Relaxed structures from a DFT study of Ni on Si's site at the C core of the basal 30° Shockley partial in SiC (P63mc)

They can include metastable forms and reference structures, such as a clean host or a free molecule. Learned potentials proposed many of the starting structures, and made any amorphous part.

The defect in the dipole's cell (C448NiSi447), relaxed in r2SCAN:
896
Lattice="19.1785 -20.1684 -0.681 18.2296 20.1684 0.7312 0 0 12.3107" pbc="T T T"
Si 20.817 -2.199 0.129
C 15.392 -0.33 0.082
Si 11.872 0.271 0.072
C 17.269 -17.957 0.194
Si 20.831 -17.331 0.2
C 20.896 -5.353 0.238
Si 19.104 -4.728 0.223
C 13.714 -2.86 0.25
C 19.05 -2.833 0.151
C 24.432 -2.8 0.183
Si 15.479 -2.219 0.175
Si 26.209 -2.137 0.196
C 15.551 -15.435 0.285
C 20.885 -15.44 0.252
Si 19.111 -14.808 0.261
C 19.14 -12.912 0.29
C 24.5 -12.924 0.317
Si 15.584 -12.287 0.322
Si 20.924 -12.288 0.292
C 15.591 -10.402 0.32
C 20.931 -10.397 0.302
Si 17.367 -9.77 0.299
Si 22.713 -9.762 0.324
C 12.032 -7.886 0.347
C 17.359 -7.877 0.279
C 22.705 -7.86 0.316
Si 15.578 -7.258 0.291
Si 20.917 -7.243 0.281
C 15.555 -5.372 0.261
Si 13.771 -4.753 0.296
Si 24.473 -4.696 0.277
C 13.805 -12.903 0.361
C 10.258 -10.389 0.421
C 26.288 -10.403 0.386
Si 12.036 -9.77 0.369
Si 10.254 -7.273 0.404
Si 26.285 -7.212 0.393
C 10.251 -5.393 0.402
C 26.281 -5.3 0.358
Si 10.23 -2.293 0.358
Si 28.071 -9.769 0.453
C 28.067 -7.856 0.478
Si 8.478 -4.772 0.494
Si 29.896 -4.7 0.545
C 31.674 -5.352 0.598
C 8.479 -2.892 0.556
C 29.941 -2.802 0.604
Si 8.642 0.268 0.643
C 3.219 -2.844 0.672
Si 4.996 -2.219 0.661
Si 31.754 -2.192 0.692
C 5.06 -0.324 0.768
C 31.88 -0.298 0.838
Si 3.316 0.314 0.788
Si 35.42 0.321 0.841
Si 30.142 0.344 0.911
C 3.42 2.205 0.881
C 8.837 2.129 1.009
C 30.202 2.242 1.025
Si 7.041 2.797 0.951
Si 33.738 2.845 0.962
C 7.085 4.691 1.003
Si 5.299 5.342 0.969
Si 7.111 7.861 1.044
Si 28.48 2.972 1.141
Si 10.697 5.297 1.129
Si 32.017 5.375 1.068
C 10.689 7.211 1.128
C 28.49 4.827 1.161
Si 26.71 5.421 1.239
C 26.709 7.299 1.229
Si 12.473 7.851 1.209
Si 28.488 7.906 1.169
C 12.465 9.752 1.218
Si 24.928 10.403 1.224
C 24.93 12.285 1.218
Si 12.473 12.922 1.25
C 24.998 2.253 1.314
C 12.497 4.684 1.263
C 23.182 4.754 1.321
Si 16.077 5.349 1.329
Si 21.404 5.373 1.342
C 16.052 7.245 1.285
C 21.384 7.265 1.309
Si 17.828 7.876 1.305
Si 23.155 7.898 1.283
C 17.819 9.765 1.293
C 23.15 9.778 1.265
Si 14.249 10.388 1.264
Si 19.598 10.399 1.293
C 14.254 12.29 1.284
C 19.605 12.293 1.301
Si 17.829 12.915 1.31
Si 23.16 12.911 1.269
C 17.854 14.805 1.342
C 23.176 14.794 1.301
Si 16.082 15.438 1.341
Si 21.412 15.432 1.34
Si 25.073 0.353 1.435
C 14.341 2.189 1.424
C 19.706 2.216 1.427
Si 12.525 2.789 1.361
Si 17.918 2.836 1.426
Si 23.223 2.865 1.37
C 17.865 4.726 1.358
C 16.133 17.333 1.403
Si 17.923 17.964 1.421
C 23.342 -0.297 1.524
Si 19.807 0.32 1.532
C 18.002 19.859 1.5
C 18.059 -0.322 1.57
Si 14.457 0.298 1.601
C 19.928 -17.958 1.725
Si 18.164 -17.328 1.742
C 16.385 -2.846 1.715
C 21.73 -2.822 1.69
Si 18.146 -2.21 1.676
Si 23.501 -2.181 1.686
C 12.672 -0.351 1.699
C 18.214 -15.439 1.794
Si 16.445 -14.805 1.823
Si 21.789 -14.813 1.8
C 21.817 -12.915 1.829
Si 18.25 -12.289 1.833
C 18.259 -10.401 1.836
Si 20.038 -9.767 1.837
C 14.693 -7.88 1.84
C 20.029 -7.871 1.821
Si 18.246 -7.252 1.811
C 18.223 -5.364 1.773
C 23.582 -5.334 1.817
Si 16.437 -4.739 1.782
Si 21.782 -4.718 1.771
C 27.207 -2.722 1.815
Si 12.823 -2.235 1.797
C 16.47 -12.912 1.852
Si 12.923 -12.274 1.91
Si 23.605 -12.292 1.853
C 12.927 -10.396 1.9
C 23.609 -10.395 1.869
Si 14.702 -9.77 1.862
Si 25.393 -9.76 1.915
C 9.363 -7.893 1.949
C 25.388 -7.848 1.921
Si 12.912 -7.264 1.875
Si 23.597 -7.23 1.86
C 12.892 -5.378 1.855
Si 11.113 -4.754 1.932
Si 27.191 -4.655 1.904
C 11.065 -2.833 1.943
Si 9.365 -9.771 1.967
Si 7.59 -7.272 2.017
Si 28.966 -7.225 2.035
C 7.598 -5.396 2.041
C 28.976 -5.319 2.052
Si 5.838 -4.748 2.108
Si 7.654 -2.252 2.133
Si 29.052 -2.16 2.145
Si 32.582 -4.723 2.162
C 5.87 -2.853 2.174
C 32.633 -2.826 2.23
Si 2.347 -2.208 2.223
C 7.806 -0.36 2.225
Si 34.433 -2.202 2.27
C 2.415 -0.313 2.304
Si 0.664 0.319 2.323
Si 6.013 0.292 2.296
Si 27.635 0.55 2.347
C 34.521 -0.306 2.369
Si 32.762 0.329 2.404
Si 4.338 2.823 2.438
C 29.274 -0.294 2.455
C 6.118 2.179 2.456
C 32.845 2.219 2.496
C 4.391 4.716 2.492
Si 9.778 2.732 2.632
Si 31.092 2.861 2.566
C 9.79 4.648 2.634
C 31.125 4.75 2.613
Si 7.999 5.312 2.566
C 8.007 7.223 2.589
C 27.62 2.369 2.704
Si 29.37 5.419 2.692
C 29.377 7.296 2.699
Si 9.792 7.849 2.657
C 9.787 9.755 2.682
Si 11.57 10.391 2.748
Si 25.852 2.918 2.823
C 25.827 4.792 2.796
Si 13.396 5.329 2.804
Si 24.054 5.398 2.843
C 13.375 7.23 2.764
C 24.044 7.283 2.819
Si 15.155 7.865 2.813
Si 20.494 7.885 2.846
Si 25.818 7.906 2.774
C 15.145 9.758 2.809
C 20.486 9.771 2.83
C 25.816 9.78 2.755
Si 16.926 10.394 2.83
Si 22.263 10.404 2.809
C 11.57 12.299 2.774
C 16.933 12.291 2.844
C 22.269 12.292 2.811
Si 15.154 12.914 2.833
Si 20.497 12.915 2.84
C 11.605 2.136 2.899
C 22.356 2.23 2.929
C 15.191 4.713 2.869
C 20.527 4.736 2.893
Si 18.745 5.361 2.89
C 18.721 7.255 2.851
C 15.179 14.807 2.865
C 20.518 14.802 2.873
Si 18.75 15.436 2.891
C 26.054 -0.247 2.989
Si 22.446 0.335 3.044
C 17.039 2.206 2.975
Si 15.241 2.823 2.951
Si 20.577 2.848 2.951
C 18.795 17.33 2.951
C 15.409 -0.335 3.128
C 20.7 -0.311 3.09
Si 17.153 0.31 3.086
C 19.049 -2.834 3.229
Si 15.494 -2.224 3.247
Si 20.814 -2.199 3.207
C 17.269 -17.957 3.271
Si 20.833 -17.332 3.276
C 20.886 -15.441 3.329
Si 19.112 -14.809 3.338
C 15.564 -5.377 3.336
C 20.896 -5.353 3.317
Si 19.104 -4.729 3.301
C 13.748 -2.869 3.313
C 24.448 -2.787 3.259
Si 26.236 -2.118 3.279
Si 11.793 0.255 3.296
C 15.552 -15.434 3.362
C 13.806 -12.904 3.438
C 19.14 -12.913 3.367
C 24.498 -12.923 3.394
Si 15.584 -12.288 3.398
Si 20.924 -12.289 3.369
C 15.592 -10.404 3.395
C 20.931 -10.398 3.379
Si 12.037 -9.775 3.445
Si 17.369 -9.772 3.376
Si 22.713 -9.763 3.402
C 12.033 -7.894 3.424
C 17.362 -7.879 3.356
C 22.705 -7.862 3.394
Si 15.583 -7.262 3.369
Si 20.917 -7.244 3.359
C 26.283 -5.3 3.434
Si 13.784 -4.76 3.372
Si 24.479 -4.69 3.354
C 10.256 -10.39 3.498
C 26.288 -10.403 3.464
Si 28.071 -9.769 3.531
Si 10.252 -7.288 3.475
Si 26.285 -7.212 3.469
C 10.246 -5.419 3.476
C 28.067 -7.856 3.556
Si 8.477 -4.79 3.581
Si 29.894 -4.701 3.627
C 8.473 -2.916 3.649
Si 10.228 -2.316 3.582
C 31.673 -5.352 3.677
C 3.22 -2.843 3.745
C 29.936 -2.804 3.694
Si 4.997 -2.22 3.731
Si 31.749 -2.188 3.776
C 5.077 -0.325 3.809
Si 3.325 0.313 3.845
C 31.86 -0.294 3.935
Si 8.591 0.264 3.858
Si 35.422 0.321 3.92
Si 30.102 0.352 4.006
C 3.424 2.203 3.956
Si 7.033 2.804 4.032
Si 33.739 2.846 4.039
Si 5.297 5.344 4.047
C 8.81 2.14 4.097
C 30.205 2.24 4.109
C 7.08 4.696 4.082
Si 32.018 5.375 4.145
Si 7.11 7.861 4.122
C 10.218 -0.506 4.154
Si 28.474 2.928 4.228
C 28.486 4.803 4.243
Si 10.7 5.297 4.203
C 10.69 7.211 4.205
Si 28.487 7.907 4.246
C 12.502 4.686 4.333
Si 26.712 5.416 4.317
C 26.709 7.295 4.307
Si 12.473 7.851 4.287
C 12.465 9.752 4.296
C 23.15 9.778 4.342
Si 14.249 10.389 4.341
Si 24.927 10.402 4.301
C 24.93 12.283 4.295
Si 12.473 12.922 4.328
Si 23.16 12.91 4.345
C 24.998 2.262 4.388
Si 12.537 2.793 4.428
Si 23.224 2.866 4.445
C 17.864 4.725 4.437
C 23.182 4.754 4.398
Si 16.076 5.347 4.408
Si 21.405 5.374 4.419
C 16.052 7.244 4.364
C 21.384 7.266 4.387
Si 17.828 7.875 4.383
Si 23.154 7.898 4.36
C 17.818 9.765 4.371
Si 19.598 10.399 4.371
C 14.254 12.29 4.362
C 19.605 12.293 4.379
Si 17.829 12.915 4.389
C 17.855 14.804 4.421
C 23.175 14.794 4.376
Si 16.083 15.437 4.42
Si 21.412 15.432 4.416
Si 25.113 0.37 4.496
C 14.357 2.189 4.494
C 19.704 2.215 4.506
Si 17.916 2.835 4.505
C 16.135 17.333 4.481
Si 17.925 17.963 4.501
C 23.363 -0.289 4.585
Si 19.799 0.32 4.612
C 18.002 19.859 4.581
C 12.851 -0.371 4.744
C 18.044 -0.32 4.652
Si 14.539 0.295 4.659
C 19.933 -17.96 4.803
Si 18.167 -17.33 4.819
Si 21.784 -4.716 4.848
C 16.391 -2.844 4.795
C 21.733 -2.82 4.765
Si 18.147 -2.209 4.755
Si 23.505 -2.174 4.759
C 18.215 -15.44 4.872
Si 16.445 -14.806 4.901
Si 21.788 -14.811 4.878
C 16.47 -12.913 4.93
C 21.816 -12.913 4.907
Si 18.251 -12.29 4.911
Si 23.605 -12.293 4.931
C 18.259 -10.402 4.914
C 23.609 -10.396 4.948
Si 14.707 -9.778 4.939
Si 20.038 -9.768 4.914
C 14.707 -7.896 4.917
C 20.03 -7.872 4.899
Si 18.246 -7.253 4.889
Si 23.597 -7.23 4.936
C 12.93 -5.423 4.93
C 18.224 -5.365 4.851
C 23.583 -5.335 4.892
Si 16.439 -4.739 4.861
C 27.198 -2.732 4.897
Si 12.879 -2.27 4.862
Si 12.924 -12.275 4.987
C 12.929 -10.398 4.978
Si 9.365 -9.774 5.046
Si 25.393 -9.76 4.993
C 9.364 -7.898 5.028
C 25.388 -7.848 4.998
Si 12.931 -7.289 4.952
Si 11.155 -4.842 5
Si 27.189 -4.658 4.982
C 11.175 -3.015 4.976
Si 7.59 -7.278 5.096
Si 28.965 -7.226 5.113
C 7.591 -5.406 5.122
C 28.974 -5.323 5.131
Si 5.832 -4.756 5.186
Si 32.584 -4.725 5.239
Si 7.607 -2.253 5.205
Si 29.023 -2.148 5.223
C 5.847 -2.869 5.25
C 32.638 -2.829 5.305
Si 2.36 -2.209 5.303
Si 34.435 -2.202 5.346
C 7.617 -0.359 5.314
C 2.439 -0.313 5.381
C 34.527 -0.307 5.444
Si 0.675 0.317 5.401
Si 5.931 0.303 5.382
C 29.162 -0.263 5.516
Si 32.774 0.33 5.473
C 6.1 2.189 5.534
Si 4.332 2.832 5.517
C 32.848 2.22 5.574
Si 31.096 2.863 5.64
C 4.387 4.721 5.57
Si 8.002 5.31 5.642
Si 9.799 2.739 5.694
C 9.797 4.651 5.708
C 31.126 4.751 5.69
C 8.008 7.221 5.666
Si 9.793 7.847 5.735
C 27.591 2.372 5.777
Si 29.371 5.421 5.761
C 13.373 7.224 5.843
C 29.377 7.297 5.774
C 9.787 9.753 5.76
C 25.815 9.779 5.833
Si 11.57 10.391 5.826
C 10.249 -0.528 5.893
Si 25.837 2.929 5.898
C 25.822 4.798 5.876
Si 13.392 5.32 5.885
Si 24.051 5.401 5.921
C 18.722 7.255 5.928
C 24.042 7.285 5.897
Si 15.153 7.863 5.891
Si 20.495 7.885 5.924
Si 25.817 7.905 5.852
C 15.144 9.757 5.886
C 20.487 9.771 5.908
Si 16.926 10.393 5.908
Si 22.264 10.404 5.887
C 11.57 12.298 5.852
C 16.933 12.29 5.922
C 22.271 12.294 5.889
Si 15.154 12.914 5.911
Si 20.498 12.916 5.919
C 15.18 14.806 5.942
C 25.948 -0.285 6.045
C 11.637 2.146 5.956
C 22.36 2.23 6.006
Si 15.235 2.82 6.031
Si 20.579 2.847 6.029
C 15.189 4.71 5.95
C 20.529 4.736 5.97
Si 18.746 5.36 5.967
C 20.522 14.803 5.953
Si 18.753 15.436 5.97
C 18.802 17.331 6.03
Si 22.458 0.335 6.112
Si 27.59 0.554 6.141
C 17.035 2.205 6.057
C 15.4 -0.332 6.236
C 20.708 -0.311 6.164
Si 11.87 0.253 6.195
Si 17.148 0.311 6.183
C 17.269 -17.957 6.349
C 19.053 -2.834 6.307
C 24.431 -2.8 6.338
Si 15.5 -2.223 6.332
Si 20.818 -2.199 6.285
Si 20.834 -17.333 6.355
C 15.552 -15.435 6.44
C 20.887 -15.442 6.407
Si 19.112 -14.809 6.416
C 19.14 -12.914 6.445
Si 20.924 -12.289 6.447
C 17.364 -7.881 6.435
Si 15.584 -7.263 6.447
Si 20.918 -7.244 6.437
C 15.568 -5.379 6.416
C 20.897 -5.353 6.394
Si 19.105 -4.729 6.379
Si 24.473 -4.696 6.432
C 13.764 -2.871 6.4
Si 26.208 -2.137 6.351
C 13.805 -12.904 6.516
C 24.501 -12.927 6.472
Si 15.584 -12.289 6.477
C 15.593 -10.406 6.475
C 20.932 -10.398 6.457
C 26.288 -10.404 6.542
Si 12.037 -9.777 6.525
Si 17.369 -9.773 6.454
Si 22.713 -9.762 6.479
C 12.035 -7.898 6.502
C 22.706 -7.861 6.472
Si 26.285 -7.212 6.548
C 26.281 -5.3 6.514
Si 13.787 -4.762 6.452
Si 10.274 -2.344 6.464
C 10.257 -10.392 6.577
Si 28.071 -9.769 6.609
C 28.067 -7.857 6.634
Si 10.253 -7.293 6.558
C 10.248 -5.433 6.553
Si 8.489 -4.789 6.645
Si 29.896 -4.7 6.7
C 8.5 -2.911 6.684
C 31.674 -5.352 6.754
C 3.232 -2.844 6.833
C 29.94 -2.802 6.76
Si 5.016 -2.222 6.819
Si 31.754 -2.192 6.847
Si 8.681 0.242 6.757
C 5.08 -0.328 6.919
Si 3.328 0.311 6.943
C 31.88 -0.298 6.994
Si 35.421 0.321 6.997
C 3.426 2.202 7.036
Si 30.142 0.344 7.066
Si 7.051 2.785 7.101
Si 33.739 2.845 7.117
Si 5.303 5.337 7.124
C 8.849 2.111 7.152
C 30.202 2.242 7.18
C 7.09 4.683 7.157
Si 32.017 5.374 7.223
Si 7.111 7.859 7.199
Si 28.48 2.971 7.296
C 28.49 4.827 7.316
Si 10.697 5.291 7.284
C 10.689 7.207 7.284
Si 28.488 7.904 7.324
C 12.494 4.672 7.42
Si 26.71 5.421 7.394
C 16.053 7.244 7.441
C 26.708 7.298 7.385
Si 12.472 7.85 7.365
Si 23.154 7.898 7.439
C 12.465 9.751 7.374
C 17.819 9.765 7.449
C 23.151 9.778 7.42
Si 14.249 10.388 7.419
Si 19.598 10.399 7.448
Si 24.928 10.401 7.381
C 14.254 12.289 7.439
C 24.932 12.284 7.377
Si 12.473 12.922 7.405
Si 23.162 12.911 7.426
C 24.998 2.252 7.469
Si 12.52 2.77 7.51
Si 23.223 2.865 7.526
C 17.865 4.725 7.514
C 23.182 4.753 7.476
Si 16.077 5.348 7.484
Si 21.405 5.373 7.497
C 21.384 7.265 7.465
Si 17.828 7.875 7.461
C 19.605 12.293 7.457
Si 17.829 12.914 7.466
C 17.854 14.804 7.498
C 23.181 14.794 7.461
Si 16.083 15.437 7.497
Si 21.416 15.431 7.498
Si 25.073 0.353 7.591
C 14.339 2.183 7.579
C 19.706 2.216 7.582
Si 17.918 2.836 7.582
C 16.134 17.333 7.559
Si 17.924 17.963 7.578
C 18.059 -0.322 7.728
C 23.342 -0.297 7.68
Si 19.807 0.32 7.688
C 18.002 19.859 7.657
C 21.73 -2.822 7.847
Si 18.151 -2.211 7.835
Si 23.501 -2.181 7.842
C 12.671 -0.371 7.834
Si 14.456 0.291 7.75
C 19.93 -17.959 7.88
Si 18.166 -17.329 7.897
C 18.214 -15.44 7.95
C 18.226 -5.365 7.93
Si 16.441 -4.74 7.938
Si 21.782 -4.718 7.927
C 16.396 -2.847 7.877
Si 12.825 -2.264 7.923
Si 16.445 -14.805 7.979
Si 21.792 -14.815 7.955
C 16.47 -12.913 8.008
C 21.818 -12.916 7.985
Si 18.251 -12.29 7.989
Si 23.606 -12.294 8.008
C 18.259 -10.402 7.993
C 23.609 -10.397 8.025
Si 14.704 -9.773 8.017
Si 20.038 -9.767 7.992
C 14.698 -7.886 7.994
C 20.03 -7.872 7.977
Si 12.918 -7.271 8.027
Si 18.247 -7.253 7.967
Si 23.597 -7.23 8.016
C 12.904 -5.394 8.006
C 23.582 -5.335 7.973
C 11.113 -2.911 7.989
C 27.207 -2.722 7.971
Si 12.924 -12.275 8.066
C 12.928 -10.399 8.056
Si 9.365 -9.775 8.125
Si 25.393 -9.76 8.07
C 9.365 -7.9 8.109
C 25.388 -7.848 8.076
Si 11.123 -4.758 8.06
Si 27.191 -4.655 8.059
Si 7.596 -7.271 8.176
Si 28.966 -7.225 8.191
C 7.61 -5.393 8.202
C 28.976 -5.319 8.207
Si 5.852 -4.748 8.266
Si 32.582 -4.723 8.317
C 5.908 -2.854 8.338
Si 7.719 -2.252 8.275
Si 29.052 -2.16 8.3
C 32.633 -2.826 8.385
Si 2.353 -2.208 8.379
Si 34.432 -2.202 8.425
C 7.847 -0.364 8.373
Si 6.032 0.286 8.447
C 2.42 -0.313 8.457
C 34.521 -0.306 8.524
Si 0.667 0.319 8.477
Si 27.635 0.55 8.502
C 29.274 -0.294 8.611
Si 32.762 0.329 8.559
C 6.128 2.173 8.61
Si 4.344 2.819 8.592
C 4.394 4.712 8.648
C 32.845 2.219 8.652
Si 31.092 2.861 8.721
Si 8 5.306 8.721
C 8.008 7.218 8.744
Si 9.775 2.714 8.782
C 9.79 4.636 8.789
C 31.125 4.75 8.768
Si 29.37 5.418 8.848
Si 9.792 7.847 8.812
C 9.787 9.753 8.837
C 27.62 2.369 8.859
C 13.374 7.226 8.919
C 29.376 7.295 8.856
Si 25.818 7.904 8.93
C 25.816 9.778 8.911
Si 11.569 10.39 8.903
C 11.57 12.298 8.929
Si 25.852 2.918 8.979
C 15.19 4.711 9.024
C 20.527 4.736 9.048
C 25.827 4.791 8.952
Si 13.394 5.323 8.958
Si 18.746 5.36 9.046
Si 24.054 5.398 8.999
C 18.721 7.255 9.006
C 24.043 7.283 8.975
Si 15.154 7.863 8.968
Si 20.494 7.885 9.001
C 15.144 9.757 8.964
C 20.487 9.771 8.985
Si 16.926 10.393 8.986
Si 22.263 10.404 8.964
C 16.932 12.29 9
C 22.27 12.292 8.967
Si 15.153 12.914 8.988
Si 20.497 12.915 8.996
C 15.179 14.807 9.02
C 20.52 14.802 9.029
Si 18.752 15.435 9.047
C 26.054 -0.247 9.144
C 11.593 2.104 9.06
C 17.037 2.205 9.13
C 22.356 2.23 9.084
Si 15.238 2.822 9.105
Si 20.577 2.848 9.107
C 18.799 17.33 9.106
C 20.699 -0.311 9.246
Si 17.149 0.309 9.242
Si 22.446 0.335 9.2
C 15.401 -0.335 9.285
C 17.269 -17.957 9.426
Si 20.834 -17.333 9.431
C 19.049 -2.834 9.389
C 24.448 -2.787 9.415
Si 15.488 -2.224 9.4
Si 20.814 -2.199 9.365
Si 26.236 -2.118 9.435
Si 11.804 0.206 9.441
C 15.552 -15.434 9.517
C 20.887 -15.442 9.484
Si 19.112 -14.809 9.493
C 19.14 -12.913 9.523
C 24.499 -12.924 9.55
Si 20.924 -12.289 9.524
C 20.931 -10.398 9.534
Si 17.368 -9.771 9.531
C 17.361 -7.879 9.511
C 22.705 -7.862 9.55
Si 15.581 -7.26 9.523
Si 20.917 -7.244 9.515
C 15.561 -5.375 9.492
C 20.895 -5.353 9.473
Si 13.779 -4.756 9.521
Si 19.103 -4.729 9.458
Si 24.479 -4.69 9.509
C 13.74 -2.865 9.465
C 13.806 -12.904 9.594
Si 15.584 -12.287 9.554
C 15.592 -10.403 9.552
C 26.288 -10.404 9.619
Si 12.037 -9.774 9.601
Si 22.713 -9.763 9.557
C 12.035 -7.893 9.579
Si 10.257 -7.285 9.63
Si 26.285 -7.212 9.624
C 10.258 -5.416 9.62
C 26.283 -5.3 9.59
Ni 10.296 -2.157 9.62
C 10.257 -10.389 9.656
Si 28.071 -9.769 9.686
C 28.067 -7.856 9.711
Si 8.506 -4.773 9.738
C 31.673 -5.352 9.832
Si 29.894 -4.701 9.782
C 8.505 -2.89 9.837
C 29.936 -2.804 9.85
C 3.228 -2.843 9.899
Si 5.011 -2.219 9.886
Si 31.749 -2.188 9.931
C 5.084 -0.324 9.96
Si 3.328 0.312 9.998
Si 8.56 0.252 10.045
C 31.86 -0.294 10.09
Si 35.422 0.321 10.074
C 3.427 2.203 10.11
Si 30.102 0.352 10.161
Si 7.032 2.799 10.191
Si 33.739 2.846 10.194
C 7.083 4.692 10.238
Si 5.298 5.342 10.203
C 8.817 2.129 10.258
C 30.205 2.24 10.264
Si 32.018 5.375 10.3
Si 7.111 7.86 10.277
Si 28.474 2.928 10.383
C 28.486 4.803 10.398
Si 10.698 5.292 10.358
C 10.69 7.208 10.359
Si 12.472 7.849 10.441
Si 28.487 7.907 10.403
C 24.998 2.262 10.544
C 12.499 4.678 10.486
Si 26.712 5.416 10.472
C 16.052 7.243 10.518
C 21.384 7.266 10.542
C 26.71 7.295 10.462
Si 17.828 7.875 10.538
Si 23.155 7.898 10.516
C 12.465 9.751 10.451
C 17.818 9.764 10.527
C 23.151 9.778 10.497
Si 14.249 10.388 10.496
Si 19.597 10.399 10.526
Si 24.928 10.403 10.457
C 14.253 12.289 10.517
C 19.604 12.292 10.534
C 24.932 12.286 10.452
Si 12.473 12.921 10.483
Si 17.829 12.914 10.543
Si 23.162 12.911 10.5
C 23.179 14.795 10.531
C 10.132 -0.558 10.555
Si 12.533 2.783 10.586
Si 23.224 2.866 10.601
C 17.864 4.724 10.592
C 23.182 4.754 10.553
Si 16.076 5.346 10.562
Si 21.405 5.374 10.574
C 17.854 14.804 10.576
Si 16.083 15.437 10.574
Si 21.415 15.432 10.571
C 16.134 17.333 10.636
C 23.363 -0.289 10.74
Si 25.113 0.37 10.651
C 14.356 2.191 10.651
C 19.703 2.215 10.661
Si 17.915 2.834 10.66
Si 17.924 17.963 10.654
C 18.003 19.859 10.734
C 18.04 -0.321 10.807
Si 14.535 0.302 10.815
Si 19.797 0.319 10.767
C 21.734 -2.82 10.921
Si 18.14 -2.21 10.913
Si 23.506 -2.174 10.914
C 12.839 -0.354 10.911
C 19.932 -17.96 10.957
Si 18.166 -17.33 10.974
C 18.214 -15.44 11.027
Si 21.786 -14.809 11.034
Si 18.244 -7.252 11.045
C 18.22 -5.363 11.008
C 23.583 -5.335 11.047
Si 16.433 -4.737 11.016
Si 21.784 -4.716 11.004
C 16.378 -2.842 10.955
Si 12.855 -2.239 10.993
Si 16.445 -14.805 11.057
C 16.47 -12.912 11.086
C 21.816 -12.912 11.063
Si 12.924 -12.273 11.143
Si 18.25 -12.289 11.066
Si 23.605 -12.293 11.086
C 12.928 -10.395 11.134
C 18.258 -10.401 11.07
C 23.609 -10.396 11.103
Si 14.704 -9.773 11.095
Si 20.037 -9.767 11.07
Si 25.393 -9.76 11.148
C 14.7 -7.886 11.072
C 20.028 -7.871 11.055
Si 12.922 -7.275 11.105
Si 23.598 -7.23 11.091
C 12.912 -5.399 11.083
Si 11.132 -4.802 11.135
Si 27.189 -4.658 11.137
C 27.198 -2.732 11.052
Si 9.367 -9.767 11.203
C 9.367 -7.886 11.186
C 25.388 -7.847 11.153
C 11.119 -2.936 11.159
Si 7.592 -7.27 11.251
Si 28.965 -7.226 11.268
C 7.597 -5.394 11.275
C 28.974 -5.323 11.286
Si 5.834 -4.752 11.34
Si 32.584 -4.725 11.394
C 5.848 -2.866 11.41
Si 7.61 -2.235 11.375
Si 29.023 -2.148 11.379
C 32.638 -2.829 11.46
Si 2.357 -2.208 11.454
Si 34.435 -2.202 11.501
C 2.437 -0.312 11.532
C 7.588 -0.346 11.5
Si 5.91 0.31 11.547
C 34.527 -0.307 11.599
Si 0.673 0.318 11.554
Si 32.774 0.33 11.628
C 29.162 -0.263 11.671
C 6.094 2.194 11.693
C 32.848 2.22 11.729
Si 4.327 2.836 11.673
C 4.385 4.724 11.726
Si 31.096 2.863 11.795
C 31.126 4.751 11.845
Si 8.001 5.311 11.799
C 8.007 7.222 11.822
C 27.591 2.372 11.932
Si 9.798 2.74 11.86
C 9.795 4.652 11.866
Si 29.371 5.421 11.917
C 29.377 7.297 11.93
Si 9.793 7.848 11.889
C 9.787 9.754 11.915
C 25.822 4.798 12.031
Si 13.392 5.321 12.037
C 13.373 7.225 11.996
Si 15.153 7.863 12.045
Si 25.818 7.906 12.007
C 15.144 9.757 12.041
C 25.817 9.782 11.988
Si 11.57 10.391 11.981
Si 22.264 10.404 12.041
C 11.57 12.298 12.007
C 22.27 12.294 12.043
C 10.218 -0.48 12.138
C 11.637 2.155 12.122
Si 25.837 2.929 12.053
C 15.189 4.712 12.105
C 20.528 4.736 12.125
Si 18.746 5.36 12.123
Si 24.051 5.402 12.076
C 18.722 7.255 12.084
C 24.043 7.286 12.053
Si 20.495 7.885 12.079
C 20.487 9.771 12.063
Si 16.926 10.393 12.063
C 16.932 12.29 12.077
Si 15.154 12.914 12.066
Si 20.497 12.916 12.073
C 15.18 14.806 12.097
C 20.52 14.803 12.105
Si 18.752 15.436 12.124
C 25.948 -0.285 12.2
C 17.034 2.205 12.212
C 22.36 2.23 12.161
Si 15.235 2.823 12.187
Si 20.579 2.847 12.184
C 18.8 17.331 12.183
C 20.707 -0.311 12.318
Si 17.145 0.31 12.338
Si 22.457 0.335 12.267
Si 27.59 0.554 12.296
